Relaxed structures: Cmcm Pd3S(001) on Fm-3m VN(100)

4 cells of Pd3S(001) on 9 of VN(100), with [110] along [011]; the film is strained by +0.7% and −4.8% in the plane and +4.7% along its normal. The learned potential PET-MAD placed the film on the substrate, for up to three pairs of terminations. DFT then relaxed up to 6 Å on each side of the interface, with the rest of the substrate held and the rest of the film rigid, and the same atoms of each slab alone.

The strained slab of Cmcm Pd3S(001) alone (48 Pd and 16 S atoms), relaxed in r2SCAN+rVV10:
64
Lattice="-8.6962 0 0 -2.8987 -8.6962 0 0 0 24" pbc="T T F"
Pd -7.065 -8.625 6.454
Pd -7.551 -5.679 6.526
Pd -9.963 -4.276 6.454
Pd -1.753 -1.331 6.526
S -9.87 -6.584 6.922
S -4.073 -2.236 6.922
S -5.45 -6.466 7.023
S -8.35 -2.118 7.023
Pd -3.346 -7.423 7.143
Pd -6.245 -3.075 7.143
Pd -4.01 -4.645 7.163
Pd -6.91 -0.297 7.164
Pd -5.557 -8.212 8.587
Pd -8.278 -7.184 8.591
Pd -8.456 -3.865 8.587
Pd -2.481 -2.836 8.591
Pd -1.996 -5.607 8.933
Pd -4.895 -1.259 8.933
Pd -6.094 -5.3 8.994
Pd -8.993 -0.952 8.994
S -8.571 -8.47 10.571
S -4.219 -8.314 10.645
S -2.774 -4.122 10.571
S -7.118 -3.966 10.645
Pd -10.656 -7.646 10.814
Pd -4.174 -6.015 10.801
Pd -4.858 -3.298 10.814
Pd -7.072 -1.667 10.801
Pd -8.577 -5.757 10.854
Pd -2.78 -1.409 10.854
Pd -6.526 -7.499 11.021
Pd -9.424 -3.151 11.022
Pd -6.309 -5.235 12.43
Pd -1.961 -5.235 12.43
Pd -4.86 -0.887 12.43
Pd -0.512 -0.887 12.43
Pd -7.652 -7.27 14.081
Pd -3.304 -7.27 14.081
S -9.789 -6.577 14.057
S -5.441 -6.577 14.057
Pd -8.415 -4.596 14.113
Pd -4.067 -4.596 14.113
Pd -6.202 -2.922 14.081
Pd -1.854 -2.922 14.081
S -8.34 -2.229 14.057
S -3.992 -2.229 14.057
Pd -6.966 -0.248 14.113
Pd -2.617 -0.248 14.113
Pd -6.289 -5.287 15.738
Pd -1.941 -5.287 15.738
Pd -4.839 -0.939 15.738
Pd -0.491 -0.939 15.738
Pd -10.687 -7.677 17.15
Pd -6.338 -7.677 17.15
Pd -9.237 -3.329 17.15
Pd -4.889 -3.329 17.15
Pd -8.477 -5.998 17.3
Pd -4.129 -5.998 17.3
Pd -7.028 -1.65 17.3
Pd -2.68 -1.65 17.3
S -8.557 -8.359 17.493
S -4.209 -8.359 17.493
S -7.108 -4.011 17.493
S -2.76 -4.011 17.493

The interface (54 N, 48 Pd, 16 S and 54 V atoms), relaxed in r2SCAN+rVV10:
172
Lattice="-8.6962 0 0 -2.8987 -8.6962 0 0 0 38.4" pbc="T T F"
N -11.59 -8.693 7.062
N -8.692 -8.693 7.062
N -5.793 -8.693 7.062
N -8.692 -5.794 7.062
N -5.793 -5.794 7.062
N -2.894 -5.794 7.062
N -8.692 -2.896 7.062
N -5.793 -2.896 7.062
N -2.894 -2.896 7.062
V -10.145 -7.246 7.311
V -7.246 -7.246 7.311
V -4.348 -7.246 7.311
V -7.246 -4.347 7.311
V -4.348 -4.347 7.311
V -1.449 -4.347 7.311
V -7.246 -1.448 7.311
V -4.348 -1.448 7.311
V -1.449 -1.448 7.311
V -8.694 -5.801 9.112
V -5.795 -5.801 9.112
V -2.897 -5.801 9.112
V -8.694 -2.903 9.112
V -5.795 -2.903 9.112
V -2.897 -2.903 9.112
V -8.694 -0.004 9.112
V -5.795 -0.004 9.112
V -2.897 -0.004 9.112
N -10.142 -7.249 9.223
N -7.243 -7.249 9.223
N -4.344 -7.249 9.223
N -10.142 -4.351 9.223
N -7.243 -4.351 9.223
N -4.344 -4.351 9.223
N -7.243 -1.452 9.223
N -4.344 -1.452 9.223
N -1.445 -1.452 9.223
V -10.146 -7.247 11.258
V -7.247 -7.247 11.258
V -4.348 -7.247 11.258
N -8.696 -5.798 11.258
N -5.798 -5.798 11.258
N -2.899 -5.798 11.258
V -7.247 -4.348 11.258
V -4.348 -4.348 11.258
V -1.449 -4.348 11.258
N -8.696 -2.899 11.258
N -5.798 -2.899 11.258
N -2.899 -2.899 11.258
V -7.247 -1.449 11.258
V -4.348 -1.449 11.258
V -1.449 -1.449 11.258
N -5.798 0 11.258
N -2.899 0 11.258
N 0 0 11.258
V -5.756 -8.655 13.232
V -8.653 -8.579 13.248
V -2.747 -5.854 13.25
V -5.761 -5.706 13.233
N -10.163 -7.314 13.338
N -7.201 -7.195 13.301
N -4.322 -7.246 13.299
V -8.789 -5.815 13.273
N -4.319 -4.41 13.34
N -7.295 -4.345 13.259
N -1.451 -4.296 13.259
V -5.782 -2.972 13.319
V -3.071 -2.932 13.265
V -8.708 -2.754 13.332
N -1.541 -1.487 13.271
N -7.189 -1.444 13.281
N -4.387 -1.416 13.279
V -8.738 -0.134 13.258
N -8.637 -5.821 15.315
V -10.176 -4.509 15.29
V -7.095 -4.328 15.314
N -8.684 -3.018 15.307
N -2.901 -2.9 15.32
N -5.765 -2.813 15.322
V -1.266 -1.483 15.301
V -4.303 -1.294 15.341
N -5.87 -0.001 15.329
N -2.817 -0.012 15.317
N -2.89 -8.631 15.36
V -7.262 -7.368 15.434
N -5.813 -5.84 15.358
N -2.964 -5.811 15.368
V -7.377 -1.455 15.384
V -10.159 -7.167 15.529
V -4.37 -7.236 15.518
V -4.419 -4.343 15.473
N -10.135 -4.35 17.243
N -1.444 -1.469 17.229
V -5.773 -8.631 17.3
V -8.763 -5.903 17.293
N -7.27 -4.341 17.315
V -5.792 -2.959 17.263
V -8.624 -2.895 17.254
V -3.001 -2.86 17.25
N -4.337 -1.455 17.31
V -5.718 -0.096 17.344
V -2.976 -8.632 17.398
N -7.238 -7.241 17.441
V -2.783 -5.874 17.405
V -5.763 -5.61 17.401
N -7.247 -1.476 17.391
N -4.373 -7.198 17.54
N -4.277 -4.329 17.491
N -10.098 -7.34 17.579
S -2.141 -5.148 19.848
Pd -9.422 -3.108 19.845
Pd -2.898 -1.445 19.836
S -5.133 -0.676 19.824
S -0.641 -0.734 19.804
S -6.37 -5.178 19.878
Pd -10.874 -7.507 20.006
Pd -6.537 -7.515 19.988
Pd -8.645 -5.731 20.03
Pd -5.17 -3.086 19.968
Pd -4.295 -5.798 20.429
Pd -7.276 -1.444 20.462
Pd -2.903 -3.7 21.543
Pd -4.448 -8.251 21.574
Pd -8.726 -8.06 21.619
Pd -7.326 -3.87 21.604
Pd -3.056 -6.156 23.143
Pd -9.529 -4.478 23.226
Pd -5.154 -4.46 23.178
Pd -5.956 -1.81 23.179
Pd -8.072 -0.114 23.154
Pd -3.729 -0.14 23.235
S -5.244 -6.891 23.255
S -9.603 -6.83 23.315
Pd -7.383 -6.154 23.269
S -8.148 -2.531 23.265
S -3.801 -2.503 23.261
Pd -1.593 -1.814 23.264
Pd -8.714 -8.232 24.873
Pd -4.366 -8.232 24.873
Pd -7.265 -3.884 24.873
Pd -2.917 -3.884 24.873
Pd -10.825 -7.588 26.528
Pd -6.477 -7.588 26.528
Pd -8.611 -5.912 26.521
Pd -4.263 -5.912 26.521
S -6.399 -5.223 26.511
S -2.051 -5.223 26.511
Pd -9.376 -3.24 26.528
Pd -5.028 -3.24 26.528
Pd -7.162 -1.563 26.521
Pd -2.813 -1.563 26.521
S -4.95 -0.875 26.511
S -0.602 -0.875 26.511
Pd -8.708 -8.248 28.166
Pd -4.36 -8.248 28.166
Pd -7.258 -3.9 28.166
Pd -2.91 -3.9 28.166
Pd -7.345 -6.265 29.773
Pd -2.997 -6.265 29.773
Pd -9.475 -4.591 29.772
Pd -5.127 -4.591 29.772
Pd -5.895 -1.917 29.773
Pd -1.547 -1.917 29.773
Pd -8.026 -0.242 29.772
Pd -3.677 -0.242 29.772
S -9.56 -6.929 29.866
S -5.212 -6.929 29.866
S -8.111 -2.581 29.866
S -3.763 -2.581 29.866
Pd -8.689 -8.328 31.346
Pd -4.341 -8.328 31.346
Pd -7.24 -3.98 31.346
Pd -2.892 -3.98 31.346

The strained slab of Cmcm Pd3S(001) alone (48 Pd and 16 S atoms), relaxed in r2SCAN+rVV10:
64
Lattice="-8.6962 0 0 -2.8987 -8.6962 0 0 0 25.6" pbc="T T F"
S -6.514 -5.199 6.988
S -2.166 -5.198 6.989
S -5.065 -0.851 6.989
S -0.717 -0.851 6.989
Pd -10.954 -7.542 7.345
Pd -6.606 -7.543 7.339
Pd -9.504 -3.195 7.342
Pd -5.157 -3.195 7.342
Pd -8.733 -5.864 7.469
Pd -4.385 -5.864 7.473
Pd -7.284 -1.515 7.473
Pd -2.936 -1.516 7.469
Pd -8.752 -8.286 8.821
Pd -4.406 -8.288 8.821
Pd -7.304 -3.94 8.821
Pd -2.955 -3.938 8.821
Pd -7.376 -6.297 10.408
Pd -3.028 -6.297 10.405
Pd -9.504 -4.613 10.398
Pd -5.155 -4.613 10.398
Pd -5.927 -1.949 10.405
Pd -1.578 -1.949 10.406
Pd -8.054 -0.265 10.397
Pd -3.706 -0.265 10.399
S -9.578 -6.995 10.517
S -5.229 -6.995 10.517
S -8.128 -2.647 10.516
S -3.78 -2.647 10.517
Pd -8.697 -8.379 12.099
Pd -4.349 -8.379 12.099
Pd -7.248 -4.031 12.099
Pd -2.9 -4.031 12.099
Pd -8.594 -6.059 13.746
Pd -4.246 -6.059 13.746
S -6.382 -5.371 13.736
S -2.034 -5.371 13.736
Pd -7.144 -1.711 13.746
Pd -2.796 -1.711 13.746
S -4.933 -1.023 13.736
S -0.584 -1.023 13.736
Pd -10.808 -7.736 13.753
Pd -6.46 -7.736 13.753
Pd -9.358 -3.387 13.753
Pd -5.01 -3.387 13.753
Pd -8.691 -8.395 15.392
Pd -4.342 -8.395 15.392
Pd -7.241 -4.047 15.392
Pd -2.893 -4.047 15.392
Pd -7.328 -6.412 16.998
Pd -2.979 -6.412 16.998
Pd -9.458 -4.738 16.998
Pd -5.11 -4.738 16.998
Pd -5.878 -2.064 16.998
Pd -1.53 -2.064 16.998
Pd -8.008 -0.39 16.998
Pd -3.66 -0.39 16.998
S -9.543 -7.077 17.091
S -5.195 -7.077 17.091
S -8.094 -2.729 17.091
S -3.746 -2.729 17.091
Pd -8.672 -8.475 18.571
Pd -4.324 -8.475 18.571
Pd -7.223 -4.127 18.571
Pd -2.875 -4.127 18.571
